Relaxed surfaces of Ti5Ga3O (P63/mcm)

Miller indices refer to the conventional cell with roughly a = 7.6 Å, c = 5.3 Å. A slab's termination, or an adsorbate's site, needn't be the most stable one. Unless it was free, the lattice is the bulk crystal's, which may come from another functional.

A (10-10) slab (12 Ga, 4 O and 20 Ti atoms, net moment 4.3 μB), relaxed in r2SCAN with the first 18 atoms held:
36
Lattice="5.2723 0 0 0 7.534 0 0 0 26.2464" pbc="T T F"
Ga 1.318 3.221 5.925
Ga 3.954 4.313 5.925
Ti 3.954 1.535 6.228
Ti 1.318 5.999 6.228
O 0 0 6.265
O 2.636 0 6.265
Ti 1.318 0.918 7.567
Ti 3.954 6.616 7.567
Ti 0 3.767 8.164
Ti 2.636 3.767 8.164
Ga 3.954 1.52 8.767
Ga 1.318 6.014 8.767
Ga 1.318 2.247 9.991
Ga 3.954 5.287 9.991
Ti 0 0 10.45
Ti 2.636 0 10.45
Ti 3.954 2.899 11.122
Ti 1.318 4.635 11.122
Ti 1.318 2.032 12.59
O 0 3.767 12.61
O 2.636 3.767 12.61
Ti 3.954 5.502 12.59
Ga 3.954 0.697 12.662
Ga 1.318 6.837 12.662
Ti 3.954 2.895 14.129
Ti 1.318 4.639 14.129
Ti 0 0 14.915
Ti 2.636 0 14.915
Ga 1.318 2.277 15.166
Ga 3.954 5.257 15.166
Ga 3.954 1.496 16.809
Ga 1.318 6.038 16.809
Ti 0 3.767 16.876
Ti 2.636 3.767 16.876
Ti 1.318 1.024 17.404
Ti 3.954 6.51 17.404

A (10-10) slab (12 Ga, 4 O and 20 Ti atoms, net moment 4.3 μB), relaxed in r2SCAN with the first 18 atoms held:
36
Lattice="5.2723 0 0 0 7.534 0 0 0 26.2464" pbc="T T F"
Ti 1.318 1.006 6.339
Ti 3.954 6.528 6.339
Ti 0 3.767 6.845
Ti 2.636 3.767 6.845
Ga 3.954 1.498 6.972
Ga 1.318 6.036 6.972
Ga 1.318 2.278 8.558
Ga 3.954 5.256 8.558
Ti 0 0 8.863
Ti 2.636 0 8.863
Ti 3.954 2.899 9.619
Ti 1.318 4.635 9.619
Ga 3.954 0.726 11.122
Ti 1.318 2.032 11.122
O 0 3.767 11.122
O 2.636 3.767 11.122
Ti 3.954 5.502 11.122
Ga 1.318 6.808 11.122
Ti 3.954 2.895 12.613
Ti 1.318 4.639 12.613
Ti 0 0 13.271
Ti 2.636 0 13.271
Ga 1.318 2.277 13.803
Ga 3.954 5.257 13.803
Ga 3.954 1.518 14.974
Ga 1.318 6.016 14.974
Ti 0 3.767 15.628
Ti 2.636 3.767 15.628
Ti 1.318 0.921 16.19
Ti 3.954 6.613 16.19
O 0 0 17.486
O 2.636 0 17.486
Ti 3.954 1.536 17.521
Ti 1.318 5.998 17.521
Ga 1.318 3.221 17.858
Ga 3.954 4.313 17.858

A (10-10) slab with F added as an adsorbate (1 F, 24 Ga, 8 O and 40 Ti atoms, net moment 7 μB), relaxed in r2SCAN with the first 36 atoms held:
73
Lattice="5.2723 7.534 0 -5.2723 7.534 0 0 0 26.2464" pbc="T T F"
Ga 1.318 3.221 5.925
Ga -1.318 4.313 5.925
Ga 1.318 10.755 5.925
Ga -1.318 11.847 5.925
Ti -3.954 5.999 6.228
Ti 1.318 5.999 6.228
Ti -1.318 9.069 6.228
Ti 3.954 9.069 6.228
O 0 0 6.265
O -2.636 7.534 6.265
O 0 7.534 6.265
O 2.636 7.534 6.265
Ti -1.318 6.616 7.567
Ti 3.954 6.616 7.567
Ti -3.954 8.452 7.567
Ti 1.318 8.452 7.567
Ti -2.636 3.767 8.164
Ti 0 3.767 8.164
Ti 2.636 3.767 8.164
Ti 0 11.301 8.164
Ga -3.954 6.014 8.767
Ga 1.318 6.014 8.767
Ga -1.318 9.054 8.767
Ga 3.954 9.054 8.767
Ga 1.318 2.247 9.991
Ga -1.318 5.287 9.991
Ga 1.318 9.781 9.991
Ga -1.318 12.821 9.991
Ti 0 0 10.45
Ti -2.636 7.534 10.45
Ti 0 7.534 10.45
Ti 2.636 7.534 10.45
Ti -1.318 2.899 11.122
Ti 1.318 4.635 11.122
Ti -1.318 10.433 11.122
Ti 1.318 12.169 11.122
Ti 1.322 2.034 12.595
O -2.636 3.769 12.596
O 0 3.769 12.596
O 2.634 3.767 12.63
Ti -1.318 5.501 12.591
Ga 3.954 8.245 12.641
Ti 1.314 9.568 12.595
O 0.002 11.301 12.63
Ti -1.318 13.037 12.605
Ga -3.914 6.829 12.658
Ga 1.278 6.829 12.658
Ga -1.318 8.234 12.667
Ti -1.318 2.922 14.1
Ti 1.338 4.629 14.13
Ti 1.298 12.163 14.13
Ti -1.318 10.421 14.151
Ti 2.634 7.488 14.841
Ti 0.002 15.022 14.841
Ti -2.633 7.6 14.946
Ti -0.003 7.6 14.946
Ga 1.212 2.28 15.195
Ga -1.318 5.282 15.176
Ga 1.424 9.814 15.195
Ga -1.318 12.772 15.218
Ga 3.954 9.078 16.579
Ga -3.99 6 16.698
Ga 1.354 6 16.698
Ga -1.318 8.993 16.926
Ti -2.662 11.233 16.876
Ti 0.026 11.233 16.876
Ti -2.588 3.802 16.995
Ti -0.048 3.802 16.995
Ti 3.954 6.659 17.412
Ti -3.994 8.47 17.389
Ti 1.358 8.47 17.389
Ti -1.318 6.469 17.455
F -1.318 4.657 18.456

A (10-10) slab with F added as an adsorbate (1 F, 24 Ga, 8 O and 40 Ti atoms, net moment 6.1 μB), relaxed in r2SCAN with the first 36 atoms held:
73
Lattice="5.2723 7.534 0 -5.2723 7.534 0 0 0 26.2464" pbc="T T F"
Ga 1.318 3.221 5.925
Ga -1.318 4.313 5.925
Ga 1.318 10.755 5.925
Ga -1.318 11.847 5.925
Ti -3.954 5.999 6.228
Ti 1.318 5.999 6.228
Ti -1.318 9.069 6.228
Ti 3.954 9.069 6.228
O 0 0 6.265
O -2.636 7.534 6.265
O 0 7.534 6.265
O 2.636 7.534 6.265
Ti -1.318 6.616 7.567
Ti 3.954 6.616 7.567
Ti -3.954 8.452 7.567
Ti 1.318 8.452 7.567
Ti -2.636 3.767 8.164
Ti 0 3.767 8.164
Ti 2.636 3.767 8.164
Ti 0 11.301 8.164
Ga -3.954 6.014 8.767
Ga 1.318 6.014 8.767
Ga -1.318 9.054 8.767
Ga 3.954 9.054 8.767
Ga 1.318 2.247 9.991
Ga -1.318 5.287 9.991
Ga 1.318 9.781 9.991
Ga -1.318 12.821 9.991
Ti 0 0 10.45
Ti -2.636 7.534 10.45
Ti 0 7.534 10.45
Ti 2.636 7.534 10.45
Ti -1.318 2.899 11.122
Ti 1.318 4.635 11.122
Ti -1.318 10.433 11.122
Ti 1.318 12.169 11.122
Ti 1.32 2.036 12.607
O -2.636 3.767 12.578
O 0.003 3.775 12.613
O 2.636 3.767 12.639
Ti -1.314 5.507 12.578
Ti 1.314 9.561 12.578
O -0.003 11.293 12.613
Ti -1.32 13.032 12.607
Ga -3.946 6.829 12.653
Ga 1.283 6.831 12.67
Ga -1.283 8.237 12.67
Ga 3.946 8.239 12.653
Ti -1.314 2.923 14.088
Ti 1.314 12.145 14.088
Ti 1.33 4.634 14.151
Ti -1.33 10.434 14.151
Ti 0 0 14.881
Ti 2.638 7.462 14.876
Ti -2.638 7.606 14.876
Ti 0 7.534 14.998
Ga 1.278 2.275 15.229
Ga -1.426 5.277 15.16
Ga 1.426 9.791 15.16
Ga -1.278 12.793 15.229
Ga -3.918 5.957 16.573
Ga 3.918 9.111 16.573
Ti -0.031 3.873 16.838
Ti 0.031 11.195 16.838
Ti 2.636 3.767 16.915
Ga 1.416 6.069 16.887
Ga -1.416 8.999 16.887
Ti -2.636 3.767 17.011
Ti -1.23 6.476 17.431
Ti 4.108 6.665 17.45
Ti -4.108 8.404 17.45
Ti 1.23 8.592 17.431
F 0 0 18.832
